Relaxed surfaces of NdCThN (P4/nmm)

Miller indices refer to the conventional cell with roughly a = 3.7 Å, c = 10.5 Å. A slab's termination, or an adsorbate's site, needn't be the most stable one. Unless it was free, the lattice is the bulk crystal's, which may come from another functional.

A (001) slab (2 C, 2 N, 2 Nd and 2 Th atoms), relaxed in RPBE:
8
Lattice="3.736 0 0 0 3.736 0 0 0 23.7127" pbc="T T F"
Nd 2.802 2.802 7.887
N 0.934 0.934 8.065
Th 0.934 0.934 10.431
C 2.802 2.802 10.382
C 0.934 0.934 13.331
Th 2.802 2.802 13.282
N 2.802 2.802 15.648
Nd 0.934 0.934 15.825

A (001) slab with H added as an adsorbate (8 C, 1 H, 8 N, 8 Nd and 8 Th atoms), relaxed in RPBE with the first 16 atoms held:
33
Lattice="7.4721 0 0 0 7.4721 0 0 0 23.7127" pbc="T T F"
Nd 2.802 2.802 6.637
Nd 6.538 2.802 6.637
Nd 2.802 6.538 6.637
Nd 6.538 6.538 6.637
N 0.934 0.934 6.815
N 4.67 0.934 6.815
N 0.934 4.67 6.815
N 4.67 4.67 6.815
C 2.802 2.802 9.132
C 6.538 2.802 9.132
C 2.802 6.538 9.132
C 6.538 6.538 9.132
Th 0.934 0.934 9.181
Th 4.67 0.934 9.181
Th 0.934 4.67 9.181
Th 4.67 4.67 9.181
Th 2.802 2.802 11.998
Th 6.538 2.802 12.033
Th 2.802 6.538 12.033
Th 6.538 6.538 11.967
C 0.947 0.947 12.131
C 4.657 0.947 12.131
C 0.947 4.657 12.131
C 4.657 4.657 12.131
N 6.538 2.802 14.414
N 2.802 6.538 14.414
N 6.538 6.538 14.399
Nd 0.882 0.882 14.551
Nd 4.722 0.882 14.551
N 2.802 2.802 14.574
Nd 0.882 4.722 14.551
Nd 4.722 4.722 14.551
H 2.802 2.802 15.617

A (110) slab (8 C, 8 N, 8 Nd and 8 Th atoms), relaxed in RPBE:
32
Lattice="5.2836 0 0 0 10.6146 0 0 0 23.5453" pbc="T T F"
Th 2.642 3.917 7.81
Th 0 6.698 7.81
Nd 0 1.319 7.919
Nd 2.642 9.296 7.919
N 2.642 1.458 7.988
C 0 3.966 7.97
C 2.642 6.648 7.97
N 0 9.156 7.988
N 0 1.348 10.336
C 2.642 3.991 10.328
C 0 6.624 10.328
N 2.642 9.267 10.336
Nd 2.642 1.295 10.418
Th 0 3.94 10.433
Th 2.642 6.675 10.433
Nd 0 9.32 10.418
Nd 0 1.295 13.128
Th 2.642 3.94 13.112
Th 0 6.675 13.112
Nd 2.642 9.32 13.128
N 2.642 1.348 13.209
C 0 3.991 13.218
C 2.642 6.624 13.218
N 0 9.267 13.209
Nd 2.642 1.319 15.626
N 0 1.458 15.558
C 2.642 3.966 15.576
C 0 6.648 15.576
N 2.642 9.156 15.558
Nd 0 9.296 15.626
Th 0 3.917 15.735
Th 2.642 6.698 15.735

A (110) slab with H added as an adsorbate (16 C, 1 H, 16 N, 16 Nd and 16 Th atoms), relaxed in RPBE with the first 32 atoms held:
65
Lattice="10.5671 0 0 0 10.6146 0 0 0 23.5453" pbc="T T F"
Th 2.642 3.917 6.56
Th 7.925 3.917 6.56
Th 0 6.698 6.56
Th 5.284 6.698 6.56
Nd 0 1.319 6.669
Nd 5.284 1.319 6.669
N 2.642 1.458 6.738
N 7.925 1.458 6.738
C 0 3.966 6.72
C 5.284 3.966 6.72
C 2.642 6.648 6.72
C 7.925 6.648 6.72
N 0 9.156 6.738
N 5.284 9.156 6.738
Nd 2.642 9.296 6.669
Nd 7.925 9.296 6.669
N 0 1.348 9.086
N 5.284 1.348 9.086
C 2.642 3.991 9.078
C 7.925 3.991 9.078
C 0 6.624 9.078
C 5.284 6.624 9.078
N 2.642 9.267 9.086
N 7.925 9.267 9.086
Nd 2.642 1.295 9.168
Nd 7.925 1.295 9.168
Th 0 3.94 9.183
Th 5.284 3.94 9.183
Th 2.642 6.675 9.183
Th 7.925 6.675 9.183
Nd 0 9.32 9.168
Nd 5.284 9.32 9.168
Nd 0 1.298 11.838
Nd 5.284 1.298 11.849
Th 5.284 6.672 11.844
N 2.645 1.351 11.944
N 7.922 1.351 11.944
Th 2.647 3.936 11.868
Th 7.92 3.936 11.867
Th 0 6.666 11.91
Nd 2.649 9.32 11.865
N 5.284 9.271 11.941
Nd 7.918 9.32 11.865
C 0 3.992 12.019
C 5.283 3.992 11.98
C 2.632 6.634 12.025
C 7.935 6.634 12.025
N 0 9.272 11.98
N 0 1.41 14.289
N 5.284 1.433 14.295
C 2.646 3.96 14.332
C 7.921 3.96 14.332
C 5.284 6.653 14.309
N 2.648 9.183 14.306
N 7.919 9.183 14.306
Nd 0 9.387 14.346
Nd 2.671 1.3 14.358
Nd 7.896 1.3 14.358
C -0.001 6.644 14.388
Nd 5.284 9.33 14.353
Th 0 3.829 14.469
Th 5.283 3.9 14.474
Th 2.722 6.706 14.467
Th 7.845 6.706 14.466
H 10.565 6.645 15.53
